Relaxed structures from a DFT study of HfO2 (P21/c); baddeleyite structure, axes a < b < c, β = 100°, in shear on (011) along [-100]

They can include metastable forms, forms that only their symmetry keeps from distorting, and reference structures, such as a clean host or a free molecule. Many lattices were held, and may come from another functional.

The crystal (HfO2), relaxed in r2SCAN with its shear strain held at 1.4% and its other strains free:
{"group": "P-1", "cell": {"a": 5.121, "b": 5.172, "c": 5.296, "alpha": 89.98, "beta": 79.8, "gamma": 89.56}, "sites": [["Hf", "2i", 0.2761, 0.5424, 0.2929], ["Hf", "2i", 0.2772, 0.9573, 0.7922], ["O", "2i", 0.0687, 0.6674, 0.656], ["O", "2i", 0.069, 0.8327, 0.1553], ["O", "2i", 0.4473, 0.2573, 0.0202], ["O", "2i", 0.4488, 0.2428, 0.5208]]}

The crystal (HfO2), relaxed in r2SCAN with its shear strain held at 3.5% and its other strains free:
{"group": "P-1", "cell": {"a": 5.138, "b": 5.161, "c": 5.319, "alpha": 89.89, "beta": 78.78, "gamma": 88.89}, "sites": [["Hf", "2i", 0.2757, 0.543, 0.2936], ["Hf", "2i", 0.2779, 0.9562, 0.7922], ["O", "2i", 0.0652, 0.672, 0.6537], ["O", "2i", 0.066, 0.8278, 0.1518], ["O", "2i", 0.4468, 0.2564, 0.02], ["O", "2i", 0.4499, 0.2439, 0.5217]]}

The crystal (HfO2), relaxed in r2SCAN with its shear strain held at 7% and its other strains free:
{"group": "P-1", "cell": {"a": 5.145, "b": 5.166, "c": 5.359, "alpha": 77.13, "beta": 89.67, "gamma": 87.73}, "sites": [["Hf", "2i", 0.0455, 0.7212, 0.2082], ["Hf", "2i", 0.4559, 0.7251, 0.7053], ["O", "2i", 0.1807, 0.9389, 0.8544], ["O", "2i", 0.2459, 0.4517, 0.5231], ["O", "2i", 0.255, 0.4467, 0.0194], ["O", "2i", 0.3203, 0.9406, 0.3502]]}

The crystal (HfO2), relaxed in r2SCAN with its shear strain held at 10.5% and its other strains free:
{"group": "P-1", "cell": {"a": 5.132, "b": 5.192, "c": 5.401, "alpha": 75.56, "beta": 89.32, "gamma": 86.51}, "sites": [["Hf", "2i", 0.0468, 0.7206, 0.2087], ["Hf", "2i", 0.4548, 0.7258, 0.7046], ["O", "2i", 0.19, 0.9438, 0.8613], ["O", "2i", 0.248, 0.4529, 0.5241], ["O", "2i", 0.2537, 0.4477, 0.0181], ["O", "2i", 0.3125, 0.9463, 0.3543]]}

The crystal (HfO2), relaxed in r2SCAN with its shear strain held at 14% and its other strains free:
{"group": "P-1", "cell": {"a": 5.126, "b": 5.215, "c": 5.443, "alpha": 74.12, "beta": 88.85, "gamma": 85.18}, "sites": [["Hf", "2i", 0.0474, 0.7199, 0.2092], ["Hf", "2i", 0.4536, 0.7266, 0.7039], ["O", "2i", 0.1996, 0.9481, 0.8687], ["O", "2i", 0.25, 0.4539, 0.5247], ["O", "2i", 0.2526, 0.4495, 0.0163], ["O", "2i", 0.3051, 0.9522, 0.3586]]}

The crystal (HfO2), relaxed in r2SCAN with its shear strain held at 17.5% and its other strains free:
{"group": "P-1", "cell": {"a": 5.125, "b": 5.267, "c": 5.469, "alpha": 72.61, "beta": 89.04, "gamma": 83.82}, "sites": [["Hf", "2i", 0.034, 0.7126, 0.2006], ["Hf", "2i", 0.4539, 0.7307, 0.6985], ["O", "2i", 0.2055, 0.9473, 0.8759], ["O", "2i", 0.2508, 0.4491, 0.0024], ["O", "2i", 0.2512, 0.4572, 0.5141], ["O", "2i", 0.3007, 0.9621, 0.3605]]}

The crystal (HfO2), relaxed in r2SCAN with its shear strain held at 15.75% and its other strains free:
{"group": "P-1", "cell": {"a": 5.125, "b": 5.231, "c": 5.46, "alpha": 73.39, "beta": 88.85, "gamma": 84.5}, "sites": [["Hf", "2i", 0.044, 0.7173, 0.2068], ["Hf", "2i", 0.4533, 0.7281, 0.7024], ["O", "2i", 0.203, 0.9488, 0.8721], ["O", "2i", 0.2508, 0.4548, 0.5219], ["O", "2i", 0.2518, 0.4495, 0.0119], ["O", "2i", 0.3025, 0.9557, 0.3596]]}

The crystal (HfO2), relaxed in PBEsol with its shear strain held at 1.4% and its other strains free:
{"group": "P-1", "cell": {"a": 5.109, "b": 5.169, "c": 5.281, "alpha": 89.97, "beta": 79.66, "gamma": 89.57}, "sites": [["Hf", "2i", 0.2769, 0.5433, 0.2928], ["Hf", "2i", 0.278, 0.9563, 0.7922], ["O", "2i", 0.0692, 0.6652, 0.6581], ["O", "2i", 0.0695, 0.8349, 0.1574], ["O", "2i", 0.4467, 0.2576, 0.0192], ["O", "2i", 0.448, 0.2425, 0.5199]]}

The crystal (HfO2), relaxed in PBEsol with its shear strain held at 3.5% and its other strains free:
{"group": "P-1", "cell": {"a": 5.126, "b": 5.159, "c": 5.303, "alpha": 89.89, "beta": 78.63, "gamma": 88.91}, "sites": [["Hf", "2i", 0.2765, 0.5439, 0.2936], ["Hf", "2i", 0.2787, 0.9552, 0.7923], ["O", "2i", 0.0659, 0.6696, 0.6561], ["O", "2i", 0.0666, 0.8303, 0.1542], ["O", "2i", 0.4461, 0.2566, 0.019], ["O", "2i", 0.4491, 0.2437, 0.521]]}

The crystal (HfO2), relaxed in PBEsol with its shear strain held at 7% and its other strains free:
{"group": "P-1", "cell": {"a": 5.142, "b": 5.156, "c": 5.347, "alpha": 76.96, "beta": 89.67, "gamma": 87.78}, "sites": [["Hf", "2i", 0.0466, 0.7205, 0.208], ["Hf", "2i", 0.4551, 0.7242, 0.7053], ["O", "2i", 0.1788, 0.9387, 0.8523], ["O", "2i", 0.246, 0.4508, 0.5228], ["O", "2i", 0.255, 0.446, 0.0186], ["O", "2i", 0.3222, 0.9402, 0.348]]}

The crystal (HfO2), relaxed in PBEsol with its shear strain held at 10.5% and its other strains free:
{"group": "P-1", "cell": {"a": 5.128, "b": 5.181, "c": 5.391, "alpha": 75.38, "beta": 89.34, "gamma": 86.57}, "sites": [["Hf", "2i", 0.048, 0.72, 0.2085], ["Hf", "2i", 0.454, 0.7249, 0.7045], ["O", "2i", 0.1884, 0.9437, 0.8593], ["O", "2i", 0.2482, 0.4521, 0.5242], ["O", "2i", 0.2536, 0.4469, 0.0175], ["O", "2i", 0.3141, 0.9461, 0.3521]]}

The crystal (HfO2), relaxed in PBEsol with its shear strain held at 14% and its other strains free:
{"group": "P-1", "cell": {"a": 5.12, "b": 5.203, "c": 5.435, "alpha": 73.96, "beta": 88.88, "gamma": 85.23}, "sites": [["Hf", "2i", 0.0487, 0.7194, 0.2092], ["Hf", "2i", 0.4527, 0.7258, 0.7039], ["O", "2i", 0.1989, 0.9485, 0.8673], ["O", "2i", 0.2503, 0.4531, 0.5254], ["O", "2i", 0.2524, 0.449, 0.0159], ["O", "2i", 0.3061, 0.9521, 0.3566]]}

The crystal (HfO2), relaxed in PBEsol with its shear strain held at 17.5% and its other strains free:
{"group": "P-1", "cell": {"a": 5.117, "b": 5.249, "c": 5.464, "alpha": 72.49, "beta": 89.09, "gamma": 83.85}, "sites": [["Hf", "2i", 0.0365, 0.7121, 0.2009], ["Hf", "2i", 0.4528, 0.7301, 0.6989], ["O", "2i", 0.2058, 0.9484, 0.8751], ["O", "2i", 0.2503, 0.4487, 0.003], ["O", "2i", 0.2517, 0.4563, 0.516], ["O", "2i", 0.3009, 0.9618, 0.3587]]}

The crystal (HfO2), relaxed in PBEsol with its shear strain held at 15.75% and its other strains free:
{"group": "P-1", "cell": {"a": 5.12, "b": 5.214, "c": 5.456, "alpha": 73.3, "beta": 88.65, "gamma": 84.51}, "sites": [["Hf", "2i", 0.048, 0.7185, 0.2088], ["Hf", "2i", 0.4519, 0.7266, 0.7033], ["O", "2i", 0.2041, 0.9506, 0.8717], ["O", "2i", 0.2512, 0.4543, 0.5255], ["O", "2i", 0.2517, 0.4502, 0.0147], ["O", "2i", 0.3024, 0.9559, 0.3589]]}

The crystal (HfO2), relaxed in PBEsol with its shear strain held at 21% and its other strains free:
{"group": "P-1", "cell": {"a": 5.156, "b": 5.4, "c": 5.441, "alpha": 71.45, "beta": 88.2, "gamma": 81.71}, "sites": [["Hf", "2i", 0.009, 0.705, 0.1838], ["Hf", "2i", 0.4528, 0.7346, 0.6862], ["O", "2i", 0.2134, 0.9436, 0.8904], ["O", "2i", 0.2509, 0.4791, 0.4973], ["O", "2i", 0.251, 0.4559, 0.9893], ["O", "2i", 0.2941, 0.9929, 0.3678]]}

The crystal (HfO2), relaxed in PBEsol with its shear strain held at 16.34% and its other strains free:
{"group": "P-1", "cell": {"a": 5.117, "b": 5.223, "c": 5.459, "alpha": 73.01, "beta": 88.87, "gamma": 84.31}, "sites": [["Hf", "2i", 0.0443, 0.7161, 0.2061], ["Hf", "2i", 0.4523, 0.7278, 0.7019], ["O", "2i", 0.2046, 0.9498, 0.8726], ["O", "2i", 0.2512, 0.4493, 0.0103], ["O", "2i", 0.2515, 0.4544, 0.5222], ["O", "2i", 0.3019, 0.9573, 0.3585]]}

The crystal (HfO2), relaxed in PBEsol with its shear strain held at 16.92% and its other strains free:
{"group": "P-1", "cell": {"a": 5.117, "b": 5.233, "c": 5.463, "alpha": 72.75, "beta": 88.93, "gamma": 84.09}, "sites": [["Hf", "2i", 0.0415, 0.7145, 0.2041], ["Hf", "2i", 0.4525, 0.7287, 0.7007], ["O", "2i", 0.2053, 0.9494, 0.8737], ["O", "2i", 0.2508, 0.4491, 0.0073], ["O", "2i", 0.2517, 0.4551, 0.5197], ["O", "2i", 0.3014, 0.9591, 0.3587]]}

The crystal (HfO2), relaxed in RPBE with its shear strain held at 1.4% and its other strains free:
{"group": "P-1", "cell": {"a": 5.209, "b": 5.236, "c": 5.401, "alpha": 89.96, "beta": 79.58, "gamma": 89.54}, "sites": [["Hf", "2i", 0.2748, 0.544, 0.2922], ["Hf", "2i", 0.2757, 0.9554, 0.7915], ["O", "2i", 0.0644, 0.675, 0.649], ["O", "2i", 0.0647, 0.8248, 0.1482], ["O", "2i", 0.45, 0.2567, 0.0247], ["O", "2i", 0.4515, 0.2434, 0.5251]]}

The crystal (HfO2), relaxed in RPBE with its shear strain held at 3.5% and its other strains free:
{"group": "P-1", "cell": {"a": 5.224, "b": 5.231, "c": 5.416, "alpha": 89.86, "beta": 78.59, "gamma": 88.82}, "sites": [["Hf", "2i", 0.2743, 0.5447, 0.2929], ["Hf", "2i", 0.2765, 0.9541, 0.7911], ["O", "2i", 0.0623, 0.6769, 0.6487], ["O", "2i", 0.0628, 0.8225, 0.1468], ["O", "2i", 0.4497, 0.2561, 0.0242], ["O", "2i", 0.4526, 0.2441, 0.5256]]}

The crystal (HfO2), relaxed in RPBE with its shear strain held at 7% and its other strains free:
{"group": "P-1", "cell": {"a": 5.227, "b": 5.25, "c": 5.45, "alpha": 76.98, "beta": 89.48, "gamma": 87.62}, "sites": [["Hf", "2i", 0.0488, 0.7231, 0.2103], ["Hf", "2i", 0.4541, 0.7262, 0.7067], ["O", "2i", 0.1829, 0.9409, 0.8571], ["O", "2i", 0.2455, 0.4544, 0.5275], ["O", "2i", 0.2554, 0.4504, 0.0247], ["O", "2i", 0.319, 0.9419, 0.353]]}

The crystal (HfO2), relaxed in RPBE with its shear strain held at 5.25% and its other strains free:
{"group": "P-1", "cell": {"a": 5.228, "b": 5.237, "c": 5.432, "alpha": 77.77, "beta": 89.69, "gamma": 88.23}, "sites": [["Hf", "2i", 0.0474, 0.7232, 0.2095], ["Hf", "2i", 0.4547, 0.726, 0.7068], ["O", "2i", 0.1801, 0.939, 0.855], ["O", "2i", 0.2448, 0.4536, 0.5265], ["O", "2i", 0.2557, 0.4498, 0.0243], ["O", "2i", 0.3211, 0.9398, 0.3521]]}

The crystal (HfO2), relaxed in RPBE with its shear strain held at 6.12% and its other strains free:
{"group": "P-1", "cell": {"a": 5.228, "b": 5.244, "c": 5.441, "alpha": 77.37, "beta": 89.59, "gamma": 87.93}, "sites": [["Hf", "2i", 0.0482, 0.7231, 0.2099], ["Hf", "2i", 0.4544, 0.7261, 0.7068], ["O", "2i", 0.1814, 0.94, 0.8559], ["O", "2i", 0.2452, 0.454, 0.527], ["O", "2i", 0.2556, 0.4501, 0.0246], ["O", "2i", 0.3201, 0.9408, 0.3525]]}

The crystal (HfO2), relaxed in RPBE with its shear strain held at 8.75% and its other strains free:
{"group": "P-1", "cell": {"a": 5.23, "b": 5.264, "c": 5.474, "alpha": 76.21, "beta": 89.05, "gamma": 87.0}, "sites": [["Hf", "2i", 0.0521, 0.7241, 0.2128], ["Hf", "2i", 0.4528, 0.726, 0.7074], ["O", "2i", 0.1864, 0.9435, 0.8598], ["O", "2i", 0.2461, 0.4559, 0.5313], ["O", "2i", 0.2556, 0.4525, 0.0282], ["O", "2i", 0.3164, 0.9445, 0.3551]]}
